Relaxed structures from a DFT study of the Σ43 (761)[-111] symmetric tilt grain boundary in fcc Al

They can include metastable forms and reference structures, such as a clean host or a free molecule. Learned potentials proposed many of the starting structures, and made any amorphous part.

One form of the boundary (Al130), relaxed in r2SCAN:
130
Lattice="6.9189 0 0 2.3063 10.6939 0 0 0 28.6348" pbc="T T T"
Al 2.326 5.666 0.026
Al 6.938 7.28 0.247
Al 4.622 8.885 0.444
Al 2.303 10.491 0.604
Al 4.598 1.422 0.758
Al 2.285 3.054 0.929
Al 6.919 4.684 1.13
Al 4.644 6.307 1.572
Al 2.326 7.898 1.784
Al 6.919 9.5 1.951
Al 2.293 0.417 2.097
Al 6.895 2.031 2.21
Al 4.585 3.686 2.383
Al 2.374 5.346 2.912
Al 6.967 6.952 3.136
Al 4.621 8.528 3.331
Al 2.297 10.111 3.462
Al 4.595 1.052 3.553
Al 2.267 2.697 3.658
Al 6.89 4.32 3.777
Al 4.726 6.039 4.567
Al 2.334 7.553 4.761
Al 2.297 0.101 4.935
Al 6.919 9.178 4.871
Al 6.899 1.734 4.968
Al 4.544 3.392 5.04
Al 4.608 0.876 6.352
Al 2.272 2.514 6.352
Al 6.919 4.125 6.352
Al 2.639 5.235 6.352
Al 7.006 6.784 6.352
Al 4.614 8.277 6.352
Al 2.306 9.923 6.352
Al 6.899 1.734 7.736
Al 4.544 3.392 7.664
Al 2.297 0.101 7.768
Al 6.919 9.178 7.833
Al 2.334 7.553 7.943
Al 4.726 6.039 8.137
Al 6.89 4.32 8.927
Al 2.267 2.697 9.046
Al 4.595 1.052 9.151
Al 2.297 10.111 9.242
Al 4.621 8.528 9.373
Al 6.967 6.952 9.568
Al 2.374 5.346 9.792
Al 4.585 3.686 10.321
Al 6.895 2.031 10.494
Al 2.293 0.417 10.607
Al 6.919 9.5 10.753
Al 2.326 7.898 10.92
Al 4.644 6.307 11.132
Al 6.919 4.684 11.574
Al 2.285 3.054 11.775
Al 4.598 1.422 11.946
Al 2.303 10.491 12.1
Al 4.622 8.885 12.26
Al 6.938 7.28 12.457
Al 2.326 5.666 12.678
Al 4.599 4.045 13.057
Al 6.904 2.426 13.267
Al 2.301 0.807 13.426
Al 6.924 9.887 13.595
Al 2.321 8.268 13.754
Al 4.626 6.649 13.964
Al 6.899 5.028 14.344
Al 2.288 3.414 14.565
Al 4.603 1.809 14.762
Al 6.923 0.203 14.922
Al 4.627 9.272 15.075
Al 6.94 7.64 15.246
Al 2.307 6.01 15.447
Al 4.581 4.387 15.889
Al 6.899 2.796 16.102
Al 2.306 1.194 16.269
Al 6.932 10.277 16.414
Al 2.33 8.663 16.527
Al 4.64 7.008 16.7
Al 6.851 5.348 17.23
Al 2.258 3.742 17.453
Al 4.604 2.166 17.648
Al 6.929 0.583 17.779
Al 4.631 9.642 17.87
Al 6.958 7.997 17.976
Al 2.335 6.374 18.094
Al 4.499 4.655 18.884
Al 6.891 3.141 19.078
Al 2.306 1.516 19.188
Al 2.326 8.959 19.285
Al 6.928 10.593 19.253
Al 4.681 7.302 19.358
Al 6.919 0.771 20.669
Al 4.611 2.416 20.669
Al 2.219 3.91 20.669
Al 6.586 5.459 20.669
Al 2.306 6.569 20.669
Al 6.953 8.18 20.669
Al 4.618 9.818 20.669
Al 4.681 7.302 21.981
Al 2.326 8.959 22.053
Al 6.928 10.593 22.086
Al 2.306 1.516 22.151
Al 6.891 3.141 22.26
Al 4.499 4.655 22.455
Al 2.335 6.374 23.244
Al 6.958 7.997 23.363
Al 4.631 9.642 23.469
Al 6.929 0.583 23.56
Al 4.604 2.166 23.69
Al 2.258 3.742 23.886
Al 6.851 5.348 24.109
Al 4.64 7.008 24.639
Al 2.33 8.663 24.812
Al 6.932 10.277 24.924
Al 2.306 1.194 25.07
Al 6.899 2.796 25.237
Al 4.581 4.387 25.449
Al 2.307 6.01 25.891
Al 6.94 7.64 26.092
Al 4.627 9.272 26.263
Al 6.923 0.203 26.417
Al 4.603 1.809 26.577
Al 2.288 3.414 26.774
Al 6.899 5.028 26.995
Al 4.626 6.649 27.375
Al 2.321 8.268 27.585
Al 6.924 9.887 27.744
Al 2.301 0.807 27.913
Al 6.904 2.426 28.072
Al 4.599 4.045 28.281

One form of the boundary (Al130), relaxed in r2SCAN:
130
Lattice="6.9189 0 0 2.3063 10.6939 0 0 0 28.6349" pbc="T T T"
Al 6.967 6.952 0.065
Al 4.621 8.528 0.26
Al 2.297 10.11 0.391
Al 4.595 1.052 0.482
Al 2.268 2.697 0.588
Al 6.891 4.32 0.706
Al 4.726 6.039 1.496
Al 2.334 7.553 1.69
Al 6.92 9.177 1.8
Al 2.297 0.1 1.865
Al 6.899 1.734 1.897
Al 4.544 3.392 1.97
Al 4.608 0.875 3.281
Al 2.272 2.514 3.281
Al 6.919 4.125 3.281
Al 2.64 5.234 3.281
Al 7.006 6.784 3.281
Al 4.614 8.277 3.281
Al 2.306 9.922 3.281
Al 4.544 3.392 4.593
Al 2.297 0.1 4.698
Al 6.899 1.734 4.665
Al 6.92 9.177 4.763
Al 2.334 7.553 4.872
Al 4.726 6.039 5.067
Al 6.891 4.32 5.856
Al 2.268 2.697 5.975
Al 4.595 1.052 6.081
Al 2.297 10.11 6.172
Al 4.621 8.528 6.302
Al 6.967 6.952 6.498
Al 2.374 5.346 6.721
Al 4.585 3.686 7.251
Al 6.895 2.031 7.424
Al 2.293 0.417 7.536
Al 6.919 9.5 7.682
Al 2.326 7.898 7.849
Al 4.644 6.307 8.062
Al 6.919 4.684 8.503
Al 2.285 3.054 8.704
Al 4.598 1.422 8.875
Al 2.303 10.491 9.029
Al 4.622 8.885 9.189
Al 6.938 7.28 9.386
Al 2.326 5.666 9.607
Al 4.599 4.045 9.987
Al 6.905 2.426 10.197
Al 2.301 0.807 10.356
Al 6.924 9.887 10.525
Al 2.321 8.268 10.684
Al 4.626 6.649 10.894
Al 6.899 5.028 11.273
Al 2.288 3.414 11.494
Al 4.603 1.809 11.691
Al 6.923 0.203 11.851
Al 4.627 9.272 12.005
Al 6.94 7.64 12.176
Al 2.307 6.01 12.377
Al 4.581 4.387 12.819
Al 6.899 2.796 13.031
Al 2.306 1.194 13.198
Al 6.932 10.277 13.344
Al 2.33 8.663 13.457
Al 4.64 7.008 13.629
Al 6.851 5.348 14.159
Al 2.258 3.742 14.382
Al 4.604 2.166 14.578
Al 6.929 0.584 14.709
Al 4.63 9.642 14.8
Al 6.958 7.997 14.905
Al 2.335 6.374 15.024
Al 4.499 4.655 15.813
Al 6.891 3.141 16.008
Al 2.306 1.517 16.118
Al 2.326 8.96 16.215
Al 6.928 10.593 16.182
Al 4.681 7.302 16.287
Al 6.919 0.771 17.599
Al 4.611 2.417 17.599
Al 2.219 3.91 17.599
Al 6.586 5.46 17.599
Al 2.306 6.569 17.599
Al 6.953 8.18 17.599
Al 4.617 9.819 17.599
Al 4.681 7.302 18.911
Al 2.326 8.96 18.983
Al 6.928 10.593 19.015
Al 2.306 1.517 19.08
Al 6.891 3.141 19.19
Al 4.499 4.655 19.384
Al 2.335 6.374 20.174
Al 6.958 7.997 20.292
Al 4.63 9.642 20.398
Al 6.929 0.584 20.489
Al 4.604 2.166 20.62
Al 2.258 3.742 20.815
Al 6.851 5.348 21.039
Al 4.64 7.008 21.568
Al 2.33 8.663 21.741
Al 6.932 10.277 21.854
Al 2.306 1.194 22
Al 6.899 2.796 22.167
Al 4.581 4.387 22.379
Al 2.307 6.01 22.821
Al 6.94 7.64 23.022
Al 4.627 9.272 23.193
Al 6.923 0.203 23.347
Al 4.603 1.809 23.507
Al 2.288 3.414 23.704
Al 6.899 5.028 23.924
Al 4.626 6.649 24.304
Al 2.321 8.268 24.514
Al 6.924 9.887 24.673
Al 2.301 0.807 24.842
Al 6.905 2.426 25.001
Al 4.599 4.045 25.211
Al 2.326 5.666 25.591
Al 6.938 7.28 25.812
Al 4.622 8.885 26.008
Al 2.303 10.491 26.169
Al 4.598 1.422 26.322
Al 2.285 3.054 26.493
Al 6.919 4.684 26.694
Al 4.644 6.307 27.136
Al 2.326 7.898 27.348
Al 6.919 9.5 27.515
Al 2.293 0.417 27.661
Al 6.895 2.031 27.774
Al 4.585 3.686 27.947
Al 2.374 5.346 28.477

One form of the boundary (Al130), relaxed in r2SCAN:
130
Lattice="6.9189 0 0 2.3063 10.6939 0 0 0 28.8193" pbc="T T T"
Al 6.938 7.66 0.151
Al 4.628 9.279 0.312
Al 6.922 0.196 0.478
Al 4.605 1.812 0.661
Al 2.289 3.417 0.854
Al 6.911 5.025 1.185
Al 4.629 6.652 1.426
Al 2.32 8.274 1.624
Al 6.924 9.889 1.819
Al 2.301 0.805 1.987
Al 6.905 2.42 2.182
Al 4.597 4.042 2.38
Al 2.314 5.669 2.621
Al 6.937 7.277 2.952
Al 4.621 8.882 3.145
Al 2.304 10.498 3.328
Al 4.597 1.415 3.494
Al 2.287 3.034 3.655
Al 6.909 4.669 3.95
Al 4.65 6.306 4.263
Al 2.331 7.918 4.473
Al 6.924 9.49 4.67
Al 2.293 0.395 4.825
Al 6.897 2.043 4.979
Al 4.592 3.677 5.128
Al 2.315 5.315 5.308
Al 6.978 6.93 5.835
Al 4.634 8.518 6.037
Al 2.293 10.123 6.205
Al 4.592 1.011 6.307
Al 2.285 2.651 6.391
Al 6.869 4.323 6.721
Al 4.72 6.021 7.222
Al 2.348 7.604 7.443
Al 6.912 9.089 7.647
Al 2.302 0.054 7.684
Al 6.904 1.736 7.75
Al 4.602 3.334 7.801
Al 2.282 4.943 7.864
Al 4.608 0.818 9.108
Al 2.267 2.471 9.108
Al 7.033 6.479 9.108
Al 4.64 8.18 9.108
Al 2.318 9.882 9.108
Al 4.602 3.334 10.415
Al 2.282 4.943 10.352
Al 2.302 0.054 10.532
Al 6.904 1.736 10.466
Al 6.912 9.089 10.569
Al 2.348 7.604 10.772
Al 4.72 6.021 10.994
Al 6.869 4.323 11.495
Al 2.285 2.651 11.825
Al 4.592 1.011 11.909
Al 2.293 10.123 12.011
Al 4.634 8.518 12.178
Al 6.978 6.93 12.38
Al 2.315 5.315 12.908
Al 4.592 3.677 13.088
Al 6.897 2.043 13.237
Al 2.293 0.395 13.391
Al 6.924 9.49 13.546
Al 2.331 7.918 13.743
Al 4.65 6.306 13.953
Al 6.909 4.669 14.266
Al 2.287 3.034 14.561
Al 4.597 1.415 14.721
Al 2.304 10.498 14.888
Al 4.621 8.882 15.071
Al 6.937 7.277 15.263
Al 2.314 5.669 15.595
Al 4.597 4.042 15.835
Al 6.905 2.42 16.033
Al 2.301 0.805 16.229
Al 6.924 9.889 16.397
Al 2.32 8.274 16.592
Al 4.629 6.652 16.79
Al 6.911 5.025 17.03
Al 2.289 3.417 17.362
Al 4.605 1.812 17.554
Al 6.922 0.196 17.737
Al 4.628 9.279 17.904
Al 6.938 7.66 18.065
Al 2.316 6.025 18.36
Al 4.575 4.388 18.672
Al 6.894 2.776 18.882
Al 2.301 1.204 19.08
Al 6.933 10.299 19.235
Al 2.328 8.651 19.388
Al 4.633 7.017 19.538
Al 6.91 5.379 19.718
Al 2.247 3.764 20.245
Al 4.591 2.176 20.447
Al 6.933 0.571 20.614
Al 4.633 9.683 20.716
Al 6.94 8.043 20.801
Al 2.356 6.371 21.131
Al 4.506 4.673 21.631
Al 6.878 3.09 21.853
Al 2.314 1.604 22.056
Al 6.923 10.64 22.094
Al 4.623 7.36 22.211
Al 2.321 8.958 22.16
Al 6.943 5.751 22.274
Al 6.907 0.812 23.518
Al 4.585 2.513 23.518
Al 2.193 4.215 23.518
Al 6.958 8.223 23.518
Al 4.617 9.876 23.518
Al 6.943 5.751 24.761
Al 4.623 7.36 24.824
Al 2.321 8.958 24.875
Al 6.923 10.64 24.941
Al 2.314 1.604 24.979
Al 6.878 3.09 25.182
Al 4.506 4.673 25.404
Al 2.356 6.371 25.904
Al 6.94 8.043 26.235
Al 4.633 9.683 26.319
Al 6.933 0.571 26.421
Al 4.591 2.176 26.588
Al 2.247 3.764 26.79
Al 6.91 5.379 27.317
Al 4.633 7.017 27.497
Al 2.328 8.651 27.647
Al 6.933 10.299 27.801
Al 2.301 1.204 27.955
Al 6.894 2.776 28.153
Al 4.575 4.388 28.363
Al 2.316 6.025 28.675

One form of the boundary (Al126), relaxed in r2SCAN:
126
Lattice="6.9189 0 0 2.3063 10.6939 0 0 0 27.9567" pbc="T T T"
Al 8.066 6.638 0.089
Al 5.766 8.244 0.295
Al 3.463 9.868 0.468
Al 5.762 0.826 0.648
Al 3.459 2.45 0.821
Al 1.16 4.056 1.027
Al 5.767 5.654 1.343
Al 3.46 7.253 1.585
Al 8.067 8.878 1.798
Al 5.758 10.493 1.954
Al 1.146 1.424 2.102
Al 5.762 3.066 2.361
Al 3.491 4.691 2.671
Al 8.09 6.295 2.916
Al 5.769 7.864 3.122
Al 3.45 9.469 3.276
Al 5.747 0.435 3.426
Al 3.445 2.071 3.569
Al 1.162 3.702 3.738
Al 5.819 5.313 4.258
Al 3.474 6.895 4.475
Al 8.059 8.505 4.655
Al 1.137 1.036 4.834
Al 5.75 10.088 4.751
Al 5.717 2.714 5.153
Al 3.565 4.404 5.652
Al 8.108 5.984 5.887
Al 5.756 7.467 6.086
Al 3.456 9.128 6.126
Al 5.752 0.125 6.192
Al 3.452 1.724 6.241
Al 1.129 3.329 6.3
Al 1.118 0.857 7.547
Al 5.872 4.854 7.547
Al 3.484 6.556 7.547
Al 8.081 8.266 7.547
Al 5.761 9.896 7.547
Al 1.129 3.329 8.794
Al 5.752 0.125 8.902
Al 3.452 1.724 8.854
Al 5.756 7.467 9.008
Al 3.456 9.128 8.968
Al 8.108 5.984 9.207
Al 3.565 4.404 9.443
Al 5.717 2.714 9.941
Al 1.137 1.036 10.261
Al 5.75 10.088 10.343
Al 8.059 8.505 10.44
Al 3.474 6.895 10.62
Al 5.819 5.313 10.837
Al 1.162 3.702 11.357
Al 3.445 2.071 11.526
Al 5.747 0.435 11.669
Al 3.45 9.469 11.819
Al 5.769 7.864 11.972
Al 8.09 6.295 12.178
Al 3.491 4.691 12.424
Al 5.762 3.066 12.734
Al 1.146 1.424 12.992
Al 5.758 10.493 13.141
Al 8.067 8.878 13.297
Al 3.46 7.253 13.51
Al 5.767 5.654 13.752
Al 1.16 4.056 14.067
Al 3.459 2.45 14.273
Al 5.762 0.826 14.446
Al 3.463 9.868 14.626
Al 5.766 8.244 14.8
Al 8.066 6.638 15.006
Al 3.458 5.04 15.321
Al 5.766 3.44 15.563
Al 1.158 1.816 15.776
Al 3.468 0.201 15.932
Al 8.079 9.269 16.081
Al 3.463 7.628 16.339
Al 5.734 6.003 16.649
Al 1.135 4.398 16.895
Al 3.457 2.83 17.101
Al 5.775 1.225 17.254
Al 3.478 10.259 17.404
Al 5.78 8.623 17.547
Al 8.063 6.992 17.716
Al 3.406 5.381 18.236
Al 5.751 3.799 18.453
Al 1.167 2.188 18.633
Al 3.475 0.605 18.73
Al 8.088 9.657 18.812
Al 3.508 7.98 19.132
Al 5.66 6.29 19.63
Al 1.117 4.71 19.866
Al 5.769 1.566 20.105
Al 3.47 3.227 20.065
Al 5.773 8.97 20.219
Al 3.473 10.569 20.171
Al 8.096 7.365 20.279
Al 3.464 0.798 21.526
Al 1.144 2.428 21.526
Al 5.741 4.138 21.526
Al 3.353 5.84 21.526
Al 8.107 9.837 21.526
Al 8.096 7.365 22.772
Al 5.773 8.97 22.832
Al 5.769 1.566 22.947
Al 3.473 10.569 22.881
Al 3.47 3.227 22.987
Al 1.117 4.71 23.186
Al 5.66 6.29 23.421
Al 3.508 7.98 23.92
Al 8.088 9.657 24.239
Al 3.475 0.605 24.321
Al 1.167 2.188 24.418
Al 5.751 3.799 24.598
Al 3.406 5.381 24.815
Al 8.063 6.992 25.335
Al 5.78 8.623 25.504
Al 3.478 10.259 25.647
Al 5.775 1.225 25.797
Al 3.457 2.83 25.951
Al 1.135 4.398 26.157
Al 5.734 6.003 26.402
Al 3.463 7.628 26.712
Al 8.079 9.269 26.97
Al 3.468 0.201 27.119
Al 1.158 1.816 27.275
Al 5.766 3.44 27.488
Al 3.458 5.04 27.73

The cleaved cell (Al130), relaxed in r2SCAN:
130
Lattice="6.9189 0 0 2.3063 10.6939 0 0 0 41.6348" pbc="T T F"
Al 7.011 3.978 6.835
Al 2.342 2.388 7.069
Al 4.615 0.764 7.235
Al 2.288 9.825 7.433
Al 4.569 8.196 7.639
Al 6.842 6.535 7.769
Al 2.318 4.957 8.082
Al 4.652 3.398 8.168
Al 6.932 1.719 8.446
Al 2.301 0.097 8.628
Al 6.892 9.159 8.807
Al 2.24 7.534 8.998
Al 4.574 5.946 9.275
Al 6.916 4.317 9.578
Al 2.321 2.695 9.807
Al 4.611 1.102 9.971
Al 2.291 10.159 10.181
Al 4.595 8.551 10.382
Al 6.906 6.936 10.577
Al 2.296 5.308 10.836
Al 4.611 3.691 11.041
Al 6.922 2.074 11.255
Al 2.305 0.453 11.461
Al 6.908 9.542 11.656
Al 2.295 7.919 11.846
Al 4.607 6.297 12.084
Al 6.903 4.682 12.363
Al 2.3 3.062 12.603
Al 4.611 1.461 12.797
Al 2.301 10.546 12.994
Al 4.606 8.925 13.191
Al 6.915 7.303 13.386
Al 2.293 5.68 13.62
Al 4.6 4.067 13.892
Al 6.905 2.459 14.111
Al 2.297 0.843 14.308
Al 6.913 9.924 14.491
Al 2.302 8.308 14.665
Al 4.605 6.672 14.885
Al 6.885 5.051 15.211
Al 2.284 3.44 15.433
Al 4.598 1.841 15.641
Al 6.913 0.24 15.821
Al 4.611 9.305 15.991
Al 6.922 7.672 16.167
Al 2.283 6.034 16.365
Al 4.567 4.412 16.771
Al 6.892 2.826 16.975
Al 2.3 1.226 17.157
Al 6.922 10.309 17.31
Al 2.316 8.695 17.432
Al 4.62 7.035 17.608
Al 6.833 5.371 18.12
Al 2.249 3.769 18.338
Al 4.602 2.198 18.535
Al 6.927 0.62 18.678
Al 4.624 9.674 18.78
Al 6.944 8.024 18.888
Al 2.318 6.399 18.998
Al 4.477 4.681 19.791
Al 6.889 3.173 19.976
Al 2.309 1.555 20.092
Al 2.32 8.992 20.19
Al 6.929 10.627 20.156
Al 4.667 7.33 20.265
Al 6.921 0.803 21.58
Al 4.616 2.451 21.581
Al 2.218 3.934 21.605
Al 6.562 5.481 21.564
Al 2.289 6.596 21.573
Al 6.943 8.204 21.577
Al 4.618 9.846 21.58
Al 4.672 7.316 22.885
Al 2.326 8.98 22.956
Al 6.933 10.613 22.997
Al 2.312 1.533 23.073
Al 6.897 3.16 23.186
Al 4.516 4.669 23.396
Al 2.332 6.378 24.144
Al 6.957 8.002 24.271
Al 4.633 9.652 24.384
Al 6.935 0.598 24.481
Al 4.615 2.176 24.621
Al 2.27 3.751 24.815
Al 6.862 5.348 25.037
Al 4.642 7.008 25.536
Al 2.334 8.671 25.707
Al 6.941 10.282 25.833
Al 2.321 1.203 25.987
Al 6.921 2.805 26.168
Al 4.601 4.391 26.387
Al 2.313 6.01 26.793
Al 6.947 7.643 27.003
Al 4.64 9.276 27.175
Al 6.942 0.212 27.339
Al 4.623 1.815 27.513
Al 2.315 3.414 27.727
Al 6.919 5.025 27.945
Al 4.64 6.644 28.272
Al 2.335 8.276 28.475
Al 6.946 9.897 28.649
Al 2.337 0.814 28.841
Al 6.945 2.426 29.02
Al 4.625 4.028 29.257
Al 2.327 5.634 29.566
Al 6.942 7.259 29.802
Al 4.639 8.893 29.995
Al 2.339 10.499 30.178
Al 4.651 1.424 30.379
Al 2.336 3.04 30.586
Al 6.936 4.652 30.78
Al 4.631 6.275 31.064
Al 2.326 7.895 31.266
Al 6.943 9.507 31.461
Al 2.339 0.45 31.668
Al 6.965 2.044 31.826
Al 4.644 3.66 32.057
Al 2.303 5.288 32.366
Al 6.888 6.878 32.648
Al 4.625 8.506 32.839
Al 2.34 10.138 33.008
Al 4.663 1.066 33.189
Al 2.381 2.743 33.464
Al 6.962 4.299 33.547
Al 4.57 5.873 33.869
Al 2.304 7.544 34.001
Al 6.946 9.175 34.211
Al 2.343 0.112 34.407
Al 6.987 1.732 34.567
Al 4.741 3.313 34.8

The cleaved cell (Al130), relaxed in r2SCAN:
130
Lattice="6.9189 0 0 2.3063 10.6939 0 0 0 41.6348" pbc="T T F"
Al 4.698 1.941 6.407
Al 6.862 3.12 7.502
Al 2.32 1.629 7.654
Al 6.989 10.468 7.893
Al 2.331 8.913 8.186
Al 4.563 7.331 8.385
Al 6.808 5.671 8.507
Al 2.234 4.131 8.784
Al 4.565 2.517 9.022
Al 6.933 0.859 9.109
Al 4.636 9.991 9.266
Al 6.896 8.291 9.533
Al 2.223 6.666 9.751
Al 4.529 5.092 10.014
Al 6.868 3.46 10.284
Al 2.271 1.851 10.485
Al 4.616 0.226 10.673
Al 2.305 9.311 10.905
Al 4.593 7.718 11.113
Al 6.876 6.076 11.316
Al 2.267 4.467 11.571
Al 4.586 2.844 11.778
Al 6.904 1.22 11.965
Al 4.61 10.302 12.158
Al 6.906 8.687 12.38
Al 2.28 7.079 12.589
Al 4.586 5.462 12.828
Al 6.886 3.849 13.07
Al 2.285 2.217 13.284
Al 4.595 0.607 13.49
Al 2.292 9.689 13.722
Al 4.599 8.075 13.932
Al 6.899 6.464 14.14
Al 2.286 4.848 14.358
Al 4.592 3.227 14.584
Al 6.9 1.609 14.789
Al 4.601 10.687 14.999
Al 6.896 9.073 15.217
Al 2.286 7.454 15.43
Al 4.589 5.843 15.663
Al 6.899 4.226 15.882
Al 2.282 2.612 16.1
Al 4.595 0.99 16.313
Al 2.289 10.069 16.525
Al 4.594 8.453 16.741
Al 6.9 6.835 16.954
Al 2.285 5.221 17.179
Al 4.592 3.607 17.394
Al 6.901 1.991 17.609
Al 2.288 0.372 17.819
Al 6.903 9.453 18.032
Al 2.288 7.836 18.247
Al 4.599 6.223 18.47
Al 6.905 4.607 18.692
Al 2.293 2.989 18.909
Al 4.601 1.373 19.12
Al 2.297 10.45 19.34
Al 4.603 8.838 19.554
Al 6.908 7.223 19.769
Al 2.298 5.608 19.985
Al 4.603 3.99 20.202
Al 6.914 2.371 20.417
Al 2.305 0.755 20.634
Al 6.915 9.834 20.85
Al 2.3 8.215 21.068
Al 4.605 6.601 21.285
Al 6.915 4.982 21.499
Al 2.305 3.368 21.717
Al 4.614 1.752 21.931
Al 6.922 0.14 22.145
Al 4.613 9.214 22.365
Al 6.918 7.597 22.582
Al 2.306 5.98 22.798
Al 4.614 4.362 23.021
Al 6.926 2.752 23.234
Al 2.314 1.133 23.445
Al 6.927 10.21 23.663
Al 2.312 8.595 23.874
Al 4.62 6.978 24.095
Al 6.928 5.366 24.317
Al 2.317 3.747 24.536
Al 4.627 2.131 24.748
Al 6.932 0.512 24.965
Al 4.624 9.588 25.18
Al 6.931 7.972 25.398
Al 2.321 6.357 25.611
Al 4.63 4.746 25.831
Al 6.94 3.131 26.044
Al 2.327 1.516 26.255
Al 6.933 10.588 26.473
Al 2.325 8.964 26.686
Al 4.628 7.348 26.908
Al 6.936 5.734 27.134
Al 2.333 4.123 27.341
Al 4.64 2.511 27.557
Al 6.936 0.891 27.768
Al 4.63 9.962 27.993
Al 6.93 8.349 28.208
Al 2.323 6.731 28.428
Al 4.642 5.117 28.667
Al 6.951 3.509 28.859
Al 2.34 1.884 29.048
Al 4.63 0.264 29.276
Al 2.317 9.345 29.485
Al 4.631 7.725 29.722
Al 6.946 6.127 29.979
Al 2.354 4.498 30.175
Al 4.654 2.876 30.389
Al 6.947 1.276 30.585
Al 4.623 10.324 30.823
Al 6.931 8.726 31.056
Al 2.31 7.104 31.248
Al 4.666 5.494 31.503
Al 6.999 3.883 31.662
Al 2.366 2.248 31.836
Al 4.64 0.626 32.09
Al 2.307 9.715 32.273
Al 4.632 8.063 32.541
Al 6.924 6.446 32.881
Al 2.423 4.905 33.005
Al 4.713 3.321 33.24
Al 6.955 1.643 33.372
Al 2.31 0.041 33.6
Al 2.318 7.486 34.009
Al 6.877 9.006 33.963
Al 7.074 4.187 34.41
Al 2.393 2.618 34.571
Al 4.642 1.011 34.805
Al 2.275 10.138 34.996
Al 4.487 8.561 35.228

The cleaved cell (Al130), relaxed in r2SCAN under constraints:
130
Lattice="6.9189 0 0 2.3063 10.6939 0 0 0 41.6348" pbc="T T F"
Al 7.021 3.946 6.849
Al 2.353 2.358 7.083
Al 4.628 0.736 7.248
Al 2.301 9.798 7.443
Al 4.582 8.168 7.648
Al 6.854 6.504 7.78
Al 2.329 4.925 8.095
Al 4.663 3.368 8.184
Al 6.944 1.69 8.463
Al 2.314 0.068 8.641
Al 6.906 9.13 8.817
Al 2.253 7.505 9.005
Al 4.586 5.915 9.284
Al 6.926 4.286 9.594
Al 2.332 2.665 9.823
Al 4.623 1.073 9.986
Al 2.304 10.131 10.192
Al 4.608 8.522 10.389
Al 6.919 6.906 10.584
Al 2.308 5.276 10.846
Al 4.622 3.66 11.058
Al 6.934 2.045 11.273
Al 2.317 0.425 11.474
Al 6.922 9.514 11.666
Al 2.309 7.888 11.85
Al 4.62 6.265 12.088
Al 6.913 4.649 12.384
Al 2.312 3.032 12.625
Al 4.623 1.431 12.817
Al 2.313 10.518 13.007
Al 4.621 8.899 13.191
Al 6.932 7.271 13.385
Al 2.305 5.644 13.626
Al 4.611 4.036 13.917
Al 6.916 2.433 14.138
Al 2.308 0.817 14.325
Al 6.924 9.887 14.504
Al 2.321 8.268 14.663
Al 4.626 6.649 14.872
Al 6.899 5.028 15.252
Al 2.288 3.414 15.473
Al 4.603 1.809 15.67
Al 6.923 0.203 15.83
Al 4.627 9.272 15.984
Al 6.94 7.64 16.155
Al 2.307 6.01 16.356
Al 4.581 4.387 16.798
Al 6.899 2.796 17.01
Al 2.306 1.194 17.177
Al 6.932 10.277 17.323
Al 2.33 8.663 17.435
Al 4.64 7.008 17.608
Al 6.851 5.348 18.138
Al 2.258 3.742 18.361
Al 4.604 2.166 18.557
Al 6.929 0.583 18.687
Al 4.631 9.642 18.779
Al 6.958 7.997 18.884
Al 2.335 6.374 19.003
Al 4.499 4.655 19.792
Al 6.891 3.141 19.987
Al 2.306 1.516 20.096
Al 2.326 8.959 20.194
Al 6.928 10.593 20.161
Al 4.681 7.302 20.266
Al 6.919 0.771 21.578
Al 4.611 2.416 21.578
Al 2.219 3.91 21.578
Al 6.586 5.459 21.578
Al 2.306 6.569 21.578
Al 6.953 8.18 21.578
Al 4.618 9.818 21.578
Al 4.681 7.302 22.89
Al 2.326 8.959 22.962
Al 6.928 10.593 22.994
Al 2.306 1.516 23.059
Al 6.891 3.141 23.169
Al 4.499 4.655 23.363
Al 2.335 6.374 24.153
Al 6.958 7.997 24.271
Al 4.631 9.642 24.377
Al 6.929 0.583 24.468
Al 4.604 2.166 24.599
Al 2.258 3.742 24.794
Al 6.851 5.348 25.017
Al 4.64 7.008 25.547
Al 2.33 8.663 25.72
Al 6.932 10.277 25.833
Al 2.306 1.194 25.978
Al 6.899 2.796 26.146
Al 4.581 4.387 26.358
Al 2.307 6.01 26.8
Al 6.94 7.64 27.001
Al 4.627 9.272 27.172
Al 6.923 0.203 27.325
Al 4.603 1.809 27.486
Al 2.288 3.414 27.682
Al 6.899 5.028 27.903
Al 4.626 6.649 28.283
Al 2.321 8.268 28.493
Al 6.924 9.887 28.652
Al 2.318 0.815 28.828
Al 6.926 2.426 28.997
Al 4.605 4.023 29.231
Al 2.308 5.625 29.56
Al 6.926 7.252 29.801
Al 4.622 8.893 29.996
Al 2.321 10.5 30.169
Al 4.633 1.423 30.362
Al 2.318 3.036 30.563
Al 6.915 4.646 30.759
Al 4.614 6.27 31.061
Al 2.309 7.892 31.268
Al 6.926 9.505 31.458
Al 2.322 0.45 31.659
Al 6.947 2.042 31.809
Al 4.625 3.656 32.04
Al 2.284 5.285 32.356
Al 6.87 6.876 32.644
Al 4.608 8.504 32.836
Al 2.323 10.136 33
Al 4.646 1.064 33.176
Al 2.363 2.741 33.447
Al 6.942 4.293 33.528
Al 4.551 5.868 33.862
Al 2.287 7.541 33.998
Al 6.929 9.175 34.207
Al 2.327 0.113 34.398
Al 6.97 1.731 34.553
Al 4.723 3.309 34.786
